Relaxed surfaces of YLiO2 (I41/amd)

Miller indices refer to the conventional cell with roughly a = 4.4 Å, c = 10.7 Å. A slab's termination, or an adsorbate's site, needn't be the most stable one. Unless it was free, the lattice is the bulk crystal's, which may come from another functional.

A (001) slab (6 Li, 12 O and 6 Y atoms), relaxed in r2SCAN:
24
Lattice="4.4274 0 0 0 4.4274 0 0 0 28.9136" pbc="T T F"
Y 0 2.214 8.023
O 0 0 8.076
Li 2.214 0 8.306
O 2.214 2.214 8.259
Li 0 0 10.16
O 0 2.214 10.204
Y 2.214 2.214 10.569
O 2.214 0 10.77
O 2.214 2.214 12.855
Y 2.214 0 13.134
Li 0 2.214 13.211
O 0 0 13.49
O 2.214 0 15.423
Li 2.214 2.214 15.703
Y 0 0 15.78
O 0 2.214 16.059
O 0 0 18.144
Y 0 2.214 18.345
O 2.214 2.214 18.709
Li 2.214 0 18.753
Li 0 0 20.608
O 0 2.214 20.655
O 2.214 0 20.838
Y 2.214 2.214 20.891

A (101) slab (6 Li, 12 O and 6 Y atoms), relaxed in r2SCAN:
24
Lattice="4.4274 0 0 -2.2137 5.6605 0 0 0 26.5057" pbc="T T F"
O 2.214 1.938 7.854
Li 0 1.851 7.988
Y 2.214 3.869 8.734
O 0 4.074 8.957
O 0 0.424 9.441
Y 2.214 0.648 9.624
O 2.214 2.829 10.619
Li 0 3.143 10.742
O 2.214 0.076 11.823
Li 2.214 5.422 11.774
Y 2.214 2.184 12.741
O 0 2.456 12.9
O 2.214 4.337 13.605
Y 0 4.608 13.765
O 2.214 1.056 14.683
Li 0 1.37 14.732
Li 2.214 3.649 15.763
O 0 3.964 15.887
Y 2.214 0.484 16.882
O 0 0.708 17.065
O 2.214 2.718 17.549
Y 0 2.924 17.772
Li 2.214 4.941 18.518
O 0 4.855 18.651

A (100) slab (10 Li, 20 O and 10 Y atoms), relaxed in r2SCAN:
40
Lattice="4.4274 0 0 0 10.4193 0 0 0 24.1548" pbc="T T F"
O 2.214 0.315 7.71
O 0 2.289 7.71
Y 2.214 2.652 7.7
O 2.214 4.832 7.708
O 0 8.193 7.708
Y 0 10.372 7.7
Li 0 5.164 7.818
Li 2.214 7.86 7.818
Li 2.214 0.198 9.825
Li 0 2.407 9.825
O 2.214 2.785 9.842
O 0 10.239 9.842
Y 2.214 5.205 9.863
O 0 5.522 9.885
O 2.214 7.502 9.885
Y 0 7.819 9.863
Y 0 0.011 12.077
O 2.214 0.294 12.077
O 0 2.311 12.077
Y 2.214 2.594 12.077
O 2.214 4.842 12.077
Li 0 5.113 12.077
Li 2.214 7.912 12.077
O 0 8.182 12.077
Li 2.214 0.198 14.33
Li 0 2.407 14.33
O 2.214 2.785 14.313
Y 2.214 5.205 14.292
O 0 5.522 14.269
O 2.214 7.502 14.269
Y 0 7.819 14.292
O 0 10.239 14.313
Li 0 5.164 16.337
Li 2.214 7.86 16.337
O 2.214 0.315 16.445
O 0 2.289 16.445
O 2.214 4.832 16.447
O 0 8.193 16.447
Y 2.214 2.652 16.455
Y 0 10.372 16.455
